Relaxed structures from a DFT study of these cases:
- W on Ga's site with added H near the interface of amorphous HfO2 on amorphous InGa3Zn2O8
- W on Ga's site near the interface of amorphous HfO2 on amorphous InGa3Zn2O8

They can include metastable forms and reference structures, such as a clean host or a free molecule. Learned potentials proposed many of the starting structures, and made any amorphous part.

A periodic cell (Ga29HHf40In10O160WZn20, charge +1, net moment 1 μB), relaxed in r2SCAN:
261
Lattice="11 0 0 0 11 0 0 0 25.96" pbc="T T T"
Ga 0.893 4.9 0.169
O 0.63 1.41 0.459
Ga 1.845 9.358 0.543
O 4.398 10.937 0.636
O 4.561 5.736 0.749
O 0.605 8.02 0.786
Zn 4.85 1.845 0.932
O 3.478 8.448 0.9
In 9.706 2.42 1.033
O 10.295 5.838 0.954
O 7.707 9.945 1.345
O 1.869 5.569 1.644
O 7.239 5.835 1.718
Zn 7.305 0.829 1.765
Zn 7.136 7.936 1.782
In 9.793 9.819 1.865
O 1.02 10.349 1.915
Zn 5.752 4.55 2.044
O 3.217 1.953 2.077
O 6.244 2.597 2.135
Ga 4.57 9.754 2.088
Ga 1.43 1.304 2.173
Zn 2.716 3.831 2.315
Ga 0.511 6.791 2.275
O 9.11 7.78 2.326
In 3.5 6.787 2.435
O 9.363 0.867 2.477
O 8.919 3.659 2.507
Ga 8.962 5.527 2.531
O 0.848 3.132 2.572
O 5.312 8.074 2.817
O 5.807 0.041 3.017
O 1.711 7.851 3.192
O 4.173 4.749 3.291
O 3.362 10.168 3.423
Zn 7.574 2.871 3.622
O 10.646 5.765 3.567
Zn 4.104 1.019 3.651
Ga 1.525 9.676 3.687
O 1.168 0.719 4.036
O 10.29 9.631 4.046
Ga 0.386 4.14 4.07
O 8.213 5.986 4.271
In 10.067 0.813 4.51
In 9.072 7.89 4.486
Ga 6.742 10.604 4.521
O 3.666 6.886 4.686
Ga 5.521 7.814 4.688
O 7.137 8.842 4.704
O 8.003 0.93 4.983
O 10.307 2.965 5.027
O 6.654 3.541 5.111
Ga 3.682 5.004 5.092
O 3.667 2.004 5.182
O 1.846 4.656 5.15
O 1.675 9.347 5.547
Ga 7.317 5.15 5.609
O 5.948 6.358 5.714
Ga 2.801 7.981 5.902
O 5.822 0.173 6.019
In 1.944 1.142 5.969
Zn 5.123 2.761 6.149
O 4.585 8.63 6.301
O 9.792 7.767 6.435
O 10.777 0.319 6.521
Zn 10.974 9.291 6.486
Ga 7.42 1.027 6.816
Ga 10.445 3.219 6.838
O 4.191 4.427 6.792
Zn 1.661 5.09 7.115
Ga 4.681 10.288 7.143
O 1.17 2.624 7.227
O 10.738 4.948 7.34
O 8.097 5.163 7.309
O 2.102 7.092 7.328
Zn 5.654 7.161 7.407
O 2.981 10.961 7.383
O 9.092 2.212 7.614
O 6.315 2.258 7.608
Ga 9.548 6.348 7.568
O 8.218 10.648 7.817
Ga 9.869 0.469 8.212
O 7.177 7.667 8.438
O 0.222 9.714 8.483
In 7.701 3.523 8.695
O 5.622 10.362 8.717
Ga 4.33 4.445 8.752
Ga 2.047 10.196 8.818
Zn 1.876 2.429 8.942
O 4.588 6.469 8.864
O 2.444 4.975 8.983
Ga 2.854 7.089 9.037
Ga 7.247 9.409 9.004
O 3.883 2.634 9.199
O 10.114 6.923 9.291
O 3.305 8.956 9.307
Zn 5.424 1.351 9.354
O 6.076 4.537 9.629
Ga 10.378 8.692 9.824
O 1.904 0.621 9.918
O 9.873 0.865 10.046
O 7.142 1.92 10.104
In 6.348 6.62 10.228
O 8.715 9.435 10.248
O 8.838 4.155 10.466
O 1.108 2.993 10.649
O 1.974 6.887 10.662
Ga 4.534 9.663 10.662
Ga 1.774 4.791 10.762
Ga 9.544 5.857 10.773
O 6.198 8.79 10.786
O 4.64 0.466 10.991
Zn 0.457 0.225 11.106
Ga 8.274 0.826 11.065
O 0.627 9.209 11.105
In 3.177 1.937 11.287
O 8.173 6.9 11.335
Zn 7.183 3.449 11.513
O 3.337 4.067 11.568
O 0.092 5.197 11.572
O 5.143 6.498 11.938
In 10.286 3.065 11.985
Ga 7.923 8.843 11.956
O 3.413 8.992 12.107
W 1.683 7.934 12.276
O 7.42 10.725 12.325
O 8.364 2.083 12.477
Ga 4.492 4.953 12.625
O 10.875 1.044 12.72
H 9.62 9.223 12.688
O 6.003 3.872 12.893
O 0.089 7.363 12.95
O 2.633 0.931 13.023
O 2.472 6.312 13.101
Zn 5.76 7.58 13.323
O 1.112 3.53 13.415
O 9.633 4.416 13.608
O 7.526 8.141 13.634
Zn 3.272 10.178 13.629
Zn 10.026 10.466 13.551
Hf 0.423 5.436 13.762
Hf 7.074 0.928 14.05
Hf 1.257 1.752 14.225
O 2.035 8.518 14.302
O 4.47 5.222 14.514
O 5.271 1.969 14.711
Zn 8.48 6.891 14.732
Hf 3.258 6.851 14.947
O 8.574 10.908 14.865
Hf 6.003 3.896 15.005
O 4.901 8.054 14.951
O 7.774 2.562 15.175
O 0.344 10.89 15.182
O 10.504 2.329 15.31
O 5.947 10.651 15.288
O 7.435 5.269 15.386
O 1.701 5.543 15.412
O 10.178 5.96 15.452
O 3.166 10.537 15.516
Hf 9.239 4.015 15.627
O 2.556 2.259 15.698
Hf 9.68 0.797 16.22
Hf 4.462 0.914 16.21
Hf 1.462 9.479 16.212
O 7.825 7.722 16.402
Hf 6.147 8.931 16.457
O 2.57 7.651 16.74
O 10.898 8.1 16.746
O 5.566 4.043 16.977
O 0.052 4.057 17.022
Hf 0.679 6.222 17.036
Hf 1.899 3.113 17.373
O 8.524 4.425 17.537
O 5.377 7.282 17.533
O 5.949 1.275 17.606
O 10.222 10.399 17.588
Hf 6.9 5.78 17.687
Hf 9.127 8.521 17.83
O 7.539 9.842 17.828
O 9.362 1.853 17.927
O 4.931 9.836 17.896
O 2.21 10.13 17.915
O 3.542 1.989 18.009
O 2.256 4.981 18.069
O 0.972 1.774 18.53
Hf 3.642 8.19 18.478
Hf 5.378 2.967 18.754
Hf 10.011 3.695 18.833
O 8.213 6.913 18.792
O 10.748 5.814 18.855
O 1.641 7.638 19.104
Hf 6.44 0.043 19.228
Hf 10.109 0.478 19.314
O 6.068 4.933 19.327
Hf 2.718 0.513 19.383
O 10.116 8.48 19.612
O 3.84 6.597 19.734
O 6.968 2.176 19.785
O 4.681 0.957 20.037
Hf 1.778 5.732 19.952
O 3.299 9.528 20.138
O 8.384 10.855 20.146
O 0.741 3.951 20.25
O 8.815 4.56 20.168
O 0.812 10.846 20.233
O 4.284 3.488 20.41
O 9.866 2.163 20.49
Hf 9.465 6.507 20.453
Hf 0.937 8.831 20.609
O 6.176 9.768 20.93
O 2.392 1.701 21.124
Hf 4.789 5.375 21.123
Hf 7.699 3.273 21.314
O 0.402 6.811 21.315
O 8.112 7.71 21.374
Hf 0.587 2.398 21.544
O 2.678 5.603 21.75
Hf 8.112 9.656 21.834
O 6.67 4.915 21.94
Hf 4.411 9.069 21.879
Hf 4.272 2.045 21.973
O 10.288 9.531 21.962
O 5.343 7.2 22.05
O 2.32 8.453 22.168
O 9.142 5.644 22.421
O 6.287 2.154 22.489
O 4.244 10.991 22.524
O 4.281 3.989 22.878
Hf 7.262 6.672 22.945
O 8.752 2.825 22.985
Hf 1.67 6.775 23.091
O 0.533 3.534 23.157
O 0.442 0.985 23.252
O 7.244 8.71 23.519
O 8.681 10.796 23.515
Hf 10.674 10.2 23.773
Hf 9.665 4.426 23.92
O 3.202 1.756 24.044
O 0.345 8.24 23.971
O 4.3 8.941 24.029
Hf 7.154 2.179 24.396
O 3.145 6.351 24.411
O 0.34 5.824 24.514
O 5.835 5.938 24.474
Hf 3.954 10.888 24.553
O 6.097 0.32 24.652
Hf 1.304 2.194 24.695
O 8.55 6.485 24.697
Hf 4.184 4.47 24.758
O 1.935 10.365 24.981
O 8.084 3.882 25.135
Hf 7.511 9.97 25.175
O 5.473 3.002 25.382
Hf 10.213 7.391 25.403
Hf 4.676 7.456 25.352
O 10.72 3.52 25.543
O 2.376 3.836 25.538
O 9.618 9.424 25.529
Zn 7.238 5.465 25.817
O 8.218 1.225 25.894
O 6.347 8.354 25.957

A periodic cell (Ga29HHf40In10O160WZn20, charge +3, net moment 1 μB), relaxed in r2SCAN:
261
Lattice="11 0 0 0 11 0 0 0 25.96" pbc="T T T"
Ga 0.915 4.823 0.196
O 0.656 1.281 0.311
Ga 1.862 9.297 0.49
O 4.322 10.944 0.629
O 4.57 5.703 0.695
O 0.669 7.926 0.765
O 10.309 5.776 0.943
O 3.499 8.413 0.874
Zn 4.801 1.845 0.95
In 9.764 2.396 1.039
O 7.718 9.917 1.334
Zn 7.303 0.803 1.722
O 1.876 5.45 1.693
O 7.23 5.82 1.702
Zn 7.133 7.911 1.749
In 9.81 9.786 1.815
O 1.04 10.293 1.859
Zn 5.775 4.512 2.049
Ga 4.551 9.707 2.044
Ga 1.42 1.239 2.066
O 3.18 1.962 2.129
O 6.243 2.548 2.116
O 0.628 2.981 2.334
Ga 0.536 6.717 2.27
O 9.11 7.738 2.272
O 9.367 0.818 2.43
In 3.498 6.711 2.403
O 8.913 3.64 2.506
Ga 8.948 5.51 2.492
Zn 2.681 3.777 2.656
O 5.274 8.004 2.793
O 5.792 10.98 2.975
O 1.722 7.794 3.175
O 4.303 4.829 3.324
O 3.367 10.08 3.409
O 10.624 5.715 3.549
Zn 4.067 0.931 3.619
Zn 7.597 2.766 3.581
Ga 1.532 9.616 3.641
Ga 0.243 4 3.86
O 1.181 0.665 3.98
O 10.326 9.57 3.998
O 8.214 5.955 4.262
In 10.089 0.743 4.435
In 9.061 7.871 4.415
O 1.975 4.196 4.542
Ga 6.75 10.547 4.459
Ga 5.475 7.766 4.629
O 7.112 8.779 4.676
O 3.523 6.837 4.802
O 8.023 0.878 4.905
O 10.278 2.868 4.955
O 6.657 3.42 5.077
Ga 3.56 4.978 5.096
O 3.716 1.716 5.277
Ga 7.23 5.071 5.485
O 1.697 9.367 5.546
O 5.878 6.288 5.629
O 5.912 0.114 6.013
In 1.931 0.947 5.954
Ga 2.794 8.001 5.999
Zn 5.109 2.699 6.054
O 4.604 8.613 6.31
O 9.76 7.78 6.393
O 10.763 0.227 6.488
Zn 10.985 9.256 6.456
Ga 7.462 1.045 6.722
Ga 10.562 3.179 6.723
O 4.144 4.333 6.761
O 10.659 4.97 7.102
Ga 4.731 10.295 7.105
O 1.168 2.453 7.228
O 7.945 5.107 7.243
Zn 5.734 7.187 7.276
Ga 9.317 6.326 7.386
O 9.143 2.204 7.517
O 3.027 10.865 7.484
O 6.32 2.249 7.571
O 2.119 7.336 7.595
O 8.235 10.672 7.8
Zn 1.073 5.718 8.022
Ga 9.901 0.48 8.151
O 7.272 7.627 8.308
O 0.366 9.674 8.521
In 7.803 3.461 8.625
Ga 4.524 4.433 8.593
O 4.658 6.386 8.723
O 5.628 10.326 8.731
Zn 2.019 2.389 8.86
Ga 7.352 9.386 8.889
Ga 2.146 10.134 8.939
O 10.179 6.687 9.068
Zn 5.462 1.364 9.212
O 3.918 2.784 9.241
Ga 3.062 7.179 9.229
O 2.2 5.562 9.596
Ga 10.512 8.469 9.605
O 6.16 4.501 9.658
O 3.348 8.93 9.745
O 2.059 0.581 10.024
O 9.862 0.847 9.972
O 7.174 1.912 10.022
In 6.393 6.604 10.081
O 8.911 9.172 10.107
O 8.861 4.052 10.481
O 1.195 2.925 10.557
Ga 9.55 5.766 10.61
O 6.362 8.787 10.623
Ga 4.78 9.828 10.737
O 0.891 8.026 10.819
O 4.877 0.651 11.016
Ga 8.294 0.856 10.993
Zn 0.492 0.992 11.027
Ga 1.647 4.609 11.123
O 8.158 6.751 11.211
In 3.305 1.979 11.31
Zn 6.85 3.412 11.354
O 4.761 6.591 11.573
O 0.009 5.351 11.658
Ga 7.952 8.636 11.713
O 3.28 4.054 11.816
H 4.567 7.463 11.982
O 8.029 10.513 12.235
In 9.797 3.288 12.308
O 7.959 2.055 12.505
O 4.295 9.274 12.495
O 0.235 9.935 12.506
Ga 4.512 5.075 12.628
O 10.647 1.449 12.687
W 0.874 8.264 12.652
O 6.002 4.057 12.915
O 2.493 1.073 12.999
O 2.03 6.688 12.95
O 10.427 7.477 13.289
Zn 9.706 10.836 13.31
O 0.928 3.725 13.377
O 7.484 8.149 13.416
Zn 3.232 10.411 13.648
O 9.332 4.706 13.725
Zn 5.804 8.986 13.672
Hf 0.269 5.527 13.884
Hf 7.003 1.189 14.158
O 1.909 8.783 14.218
Hf 1.168 1.925 14.257
O 4.334 5.4 14.446
Zn 8.191 6.86 14.633
O 5.2 2.016 14.848
Hf 3.179 7.077 14.827
O 8.541 0.106 14.874
Hf 5.824 4.029 15.105
O 4.908 8.058 15.12
O 5.957 10.568 15.135
O 0.419 0.153 15.25
O 10.303 2.481 15.215
O 7.603 2.766 15.193
O 1.685 5.748 15.339
O 7.279 5.374 15.588
O 10.165 5.916 15.646
O 3.079 10.662 15.562
O 2.333 2.576 15.695
Hf 9.153 4.114 15.793
Hf 9.752 0.859 16.224
O 7.937 7.941 16.248
Hf 1.36 9.644 16.349
Hf 4.546 0.769 16.372
Hf 6.185 8.928 16.574
O 2.594 7.788 16.658
O 10.949 8.122 16.727
O 5.435 4.077 17.048
O 0.076 4.009 17.095
Hf 0.733 6.258 17.091
Hf 1.92 3.148 17.507
O 10.341 10.395 17.535
O 6.085 1.286 17.628
O 8.452 4.366 17.651
O 5.476 7.368 17.696
O 4.85 9.981 17.742
Hf 6.863 5.759 17.816
Hf 9.169 8.53 17.802
O 9.415 1.842 17.938
O 3.582 1.905 17.948
O 7.559 9.838 17.935
O 2.294 5.071 18.025
O 2.199 10.1 18.017
Hf 3.62 8.208 18.492
O 1.026 1.667 18.552
O 8.261 6.918 18.718
Hf 5.394 2.932 18.813
Hf 10.037 3.681 18.898
O 10.76 5.812 18.872
O 1.651 7.63 19.064
Hf 6.578 0.116 19.336
Hf 10.219 0.462 19.313
Hf 2.786 0.5 19.436
O 6.094 4.882 19.407
O 10.144 8.51 19.598
O 3.834 6.584 19.74
O 7.032 2.193 19.82
O 4.759 0.999 20.024
Hf 1.811 5.733 19.965
O 0.859 3.887 20.125
O 3.415 9.52 20.117
O 8.856 4.571 20.216
O 8.489 10.899 20.2
O 0.875 10.827 20.295
O 4.263 3.486 20.413
O 9.943 2.155 20.473
Hf 9.492 6.519 20.466
Hf 0.944 8.816 20.638
O 6.252 9.808 20.949
O 2.454 1.683 21.121
Hf 4.777 5.368 21.186
O 0.426 6.791 21.298
O 8.122 7.708 21.342
Hf 7.709 3.304 21.371
Hf 0.644 2.372 21.534
O 2.684 5.574 21.764
Hf 4.472 9.062 21.885
Hf 8.195 9.649 21.856
Hf 4.3 2.056 22.026
O 6.675 4.916 21.977
O 5.378 7.2 22.032
O 10.353 9.483 21.983
O 2.361 8.422 22.134
O 9.166 5.662 22.426
O 6.31 2.151 22.503
O 4.284 10.988 22.506
O 4.309 3.997 22.892
O 8.771 2.824 22.999
Hf 7.3 6.675 22.954
O 0.538 3.546 23.095
Hf 1.687 6.755 23.115
O 0.496 0.966 23.185
O 7.302 8.703 23.515
O 8.761 10.77 23.53
Hf 10.763 10.179 23.804
Hf 9.679 4.427 23.938
O 3.227 1.731 24.009
O 0.366 8.197 23.968
O 4.343 8.928 24.004
Hf 7.163 2.171 24.427
O 3.169 6.353 24.396
O 0.366 5.785 24.525
O 5.867 5.945 24.451
Hf 3.966 10.866 24.538
Hf 1.316 2.196 24.64
O 6.111 0.293 24.665
O 8.574 6.449 24.703
Hf 4.196 4.466 24.801
O 1.945 10.263 24.898
O 8.098 3.864 25.153
Hf 7.554 9.97 25.171
Hf 4.707 7.445 25.333
O 5.473 2.978 25.39
Hf 10.241 7.348 25.413
O 10.739 3.468 25.502
O 2.382 3.817 25.47
O 9.676 9.396 25.543
Zn 7.234 5.443 25.806
O 8.244 1.194 25.877
O 6.362 8.36 25.938

A periodic cell (Ga29HHf40In10O160WZn20, charge +2), relaxed in r2SCAN:
261
Lattice="11 0 0 0 11 0 0 0 25.96" pbc="T T T"
Ga 0.903 4.905 0.165
O 0.641 1.409 0.456
Ga 1.853 9.367 0.544
O 4.406 10.936 0.639
O 4.568 5.738 0.745
O 0.606 8.036 0.797
Zn 4.859 1.844 0.93
O 10.306 5.846 0.949
O 3.484 8.45 0.902
In 9.725 2.421 1.04
O 7.725 9.942 1.345
O 1.875 5.57 1.645
O 7.246 5.84 1.718
Zn 7.32 0.826 1.771
Zn 7.144 7.94 1.781
In 9.807 9.814 1.871
O 1.033 10.353 1.925
Zn 5.755 4.554 2.028
O 3.225 1.952 2.078
O 6.247 2.599 2.14
Ga 4.576 9.753 2.092
Ga 1.439 1.3 2.173
Zn 2.72 3.829 2.306
Ga 0.518 6.794 2.277
O 9.116 7.777 2.34
In 3.506 6.786 2.432
O 9.374 0.865 2.483
O 8.932 3.665 2.509
Ga 8.97 5.535 2.529
O 0.851 3.124 2.57
O 5.317 8.07 2.821
O 5.822 0.037 3.02
O 1.721 7.85 3.199
O 4.179 4.746 3.289
O 3.376 10.171 3.435
Zn 4.123 1.025 3.644
Zn 7.572 2.894 3.612
O 10.653 5.764 3.568
Ga 1.542 9.674 3.697
O 1.173 0.714 4.049
Ga 0.385 4.134 4.064
O 10.297 9.627 4.063
O 8.221 5.981 4.279
In 10.071 0.805 4.517
In 9.075 7.887 4.494
Ga 6.748 10.59 4.526
O 3.668 6.877 4.691
Ga 5.523 7.797 4.689
O 7.136 8.828 4.723
O 8.012 0.906 5
O 10.319 2.956 5.036
O 6.684 3.525 5.137
Ga 3.68 4.994 5.087
O 3.683 2.012 5.176
O 1.846 4.641 5.15
Ga 7.331 5.148 5.618
O 1.682 9.337 5.561
O 5.944 6.336 5.719
Ga 2.8 7.963 5.907
O 5.823 0.164 6.026
In 1.96 1.157 5.958
Zn 5.13 2.772 6.147
O 4.585 8.615 6.314
O 9.794 7.762 6.449
Zn 10.974 9.287 6.486
O 10.777 0.306 6.551
Ga 7.411 1.03 6.811
Ga 10.453 3.216 6.844
O 4.163 4.419 6.807
Zn 1.676 5.063 7.114
Ga 4.68 10.277 7.136
O 1.182 2.622 7.236
O 8.105 5.168 7.325
O 2.104 7.069 7.337
O 10.752 4.936 7.371
Zn 5.659 7.157 7.405
O 2.986 10.968 7.382
O 9.092 2.214 7.618
O 6.305 2.256 7.618
Ga 9.569 6.342 7.576
O 8.196 10.654 7.838
Ga 9.848 0.479 8.21
O 7.17 7.667 8.451
O 0.239 9.669 8.51
In 7.703 3.522 8.696
O 5.593 10.345 8.74
Ga 4.333 4.438 8.758
Ga 2.051 10.166 8.787
Zn 1.887 2.359 8.94
O 4.599 6.45 8.868
O 2.44 5.003 9.023
Ga 2.861 7.054 9.039
Ga 7.241 9.407 9.009
O 3.874 2.634 9.219
Zn 5.428 1.358 9.35
O 10.125 6.922 9.312
O 3.3 8.925 9.297
O 6.074 4.519 9.656
Ga 10.361 8.692 9.839
O 1.944 0.569 9.926
O 9.87 0.837 10.046
O 7.148 1.909 10.097
In 6.345 6.615 10.232
O 8.708 9.424 10.266
O 8.829 4.146 10.477
O 1.087 2.925 10.643
Ga 4.544 9.685 10.606
O 1.989 6.92 10.708
Ga 1.743 4.705 10.757
Ga 9.531 5.848 10.775
O 6.181 8.782 10.8
O 4.667 0.472 11.014
Zn 0.478 0.297 11.094
Ga 8.265 0.816 11.07
O 0.657 9.173 11.154
In 3.196 1.924 11.305
O 8.164 6.892 11.346
Zn 7.15 3.442 11.506
O 0.097 5.182 11.548
O 3.304 4.046 11.591
O 5.129 6.485 11.941
In 10.246 3.056 12.001
Ga 7.905 8.839 11.97
O 3.327 9.066 12.07
W 1.7 7.963 12.258
O 7.419 10.715 12.33
O 8.332 2.078 12.481
Ga 4.486 4.931 12.617
O 10.844 1.035 12.714
H 9.624 9.207 12.705
O 5.96 3.819 12.899
O 0.099 7.355 12.912
O 2.604 0.937 13.027
O 2.447 6.328 13.03
Zn 5.79 7.514 13.345
O 1.071 3.525 13.41
Zn 9.962 10.485 13.547
O 9.592 4.436 13.581
Hf 0.388 5.429 13.741
O 7.529 8.135 13.651
Zn 3.303 10.223 13.65
Hf 7.033 0.946 14.047
Hf 1.226 1.75 14.244
O 2.006 8.54 14.157
O 4.434 5.239 14.499
Zn 8.477 6.881 14.745
O 5.226 1.953 14.766
Hf 3.231 6.875 14.902
O 4.876 8.061 14.922
O 8.527 10.922 14.872
Hf 5.955 3.885 15.027
O 7.721 2.579 15.161
O 5.911 10.63 15.249
O 0.313 10.901 15.172
O 10.436 2.325 15.274
O 7.395 5.268 15.379
O 1.677 5.589 15.362
O 10.156 5.947 15.438
O 3.098 10.519 15.527
Hf 9.201 4.014 15.615
O 2.49 2.261 15.724
Hf 9.655 0.793 16.221
Hf 4.46 0.842 16.265
Hf 1.393 9.521 16.291
O 7.817 7.712 16.41
Hf 6.142 8.931 16.435
O 2.548 7.706 16.683
O 10.87 8.084 16.738
O 0.055 4.043 17.003
O 5.541 4.061 16.99
Hf 0.663 6.209 17.02
Hf 1.901 3.111 17.411
O 8.517 4.429 17.524
O 5.37 7.309 17.528
O 5.971 1.285 17.61
O 10.266 10.394 17.572
Hf 6.895 5.788 17.684
Hf 9.113 8.52 17.839
O 4.877 9.887 17.786
O 7.529 9.851 17.819
O 9.358 1.846 17.923
O 2.17 10.153 17.948
O 3.546 1.973 18.02
O 2.249 5.013 18.032
O 0.96 1.767 18.549
Hf 3.633 8.201 18.457
Hf 5.387 2.973 18.763
Hf 10.012 3.695 18.825
O 10.743 5.816 18.841
O 8.208 6.916 18.796
O 1.644 7.653 19.083
Hf 6.484 0.081 19.247
Hf 10.149 0.487 19.31
O 6.073 4.941 19.326
Hf 2.746 0.519 19.421
O 10.117 8.485 19.608
O 3.838 6.601 19.711
O 6.989 2.187 19.789
Hf 1.786 5.746 19.938
O 4.712 0.97 20.042
O 3.352 9.536 20.111
O 8.416 10.864 20.139
O 0.765 3.95 20.215
O 8.821 4.561 20.157
O 0.833 10.848 20.257
O 4.291 3.494 20.41
O 9.884 2.17 20.485
Hf 9.468 6.505 20.453
Hf 0.93 8.831 20.61
O 6.2 9.783 20.918
O 2.411 1.712 21.127
Hf 4.794 5.387 21.116
Hf 7.713 3.287 21.328
O 0.41 6.811 21.303
O 8.126 7.714 21.376
Hf 0.602 2.411 21.541
O 2.687 5.609 21.735
Hf 8.132 9.662 21.835
O 6.675 4.924 21.936
Hf 4.433 9.078 21.872
Hf 4.289 2.061 21.991
O 5.353 7.21 22.038
O 10.301 9.525 21.965
O 2.338 8.455 22.14
O 9.146 5.636 22.412
O 4.259 -0.001 22.521
O 6.301 2.165 22.493
O 4.291 4.003 22.878
Hf 7.27 6.678 22.944
O 8.767 2.829 22.99
Hf 1.689 6.781 23.086
O 0.457 0.994 23.245
O 0.546 3.545 23.15
O 7.25 8.72 23.512
O 8.698 10.801 23.513
Hf 10.693 10.207 23.774
Hf 9.677 4.434 23.924
O 3.217 1.763 24.041
O 0.374 8.249 23.971
O 4.308 8.945 24.023
Hf 7.167 2.186 24.405
O 3.157 6.358 24.405
O 0.355 5.83 24.507
O 5.846 5.95 24.473
Hf 3.967 10.891 24.552
O 6.109 0.325 24.655
Hf 1.316 2.198 24.694
O 8.566 6.495 24.688
Hf 4.196 4.477 24.763
O 1.945 10.375 24.982
O 8.093 3.893 25.135
Hf 7.526 9.974 25.174
O 5.484 3.008 25.386
Hf 10.231 7.398 25.396
Hf 4.685 7.465 25.351
O 10.732 3.522 25.541
O 2.387 3.84 25.538
O 9.633 9.428 25.522
Zn 7.253 5.48 25.814
O 8.23 1.231 25.901
O 6.356 8.361 25.955
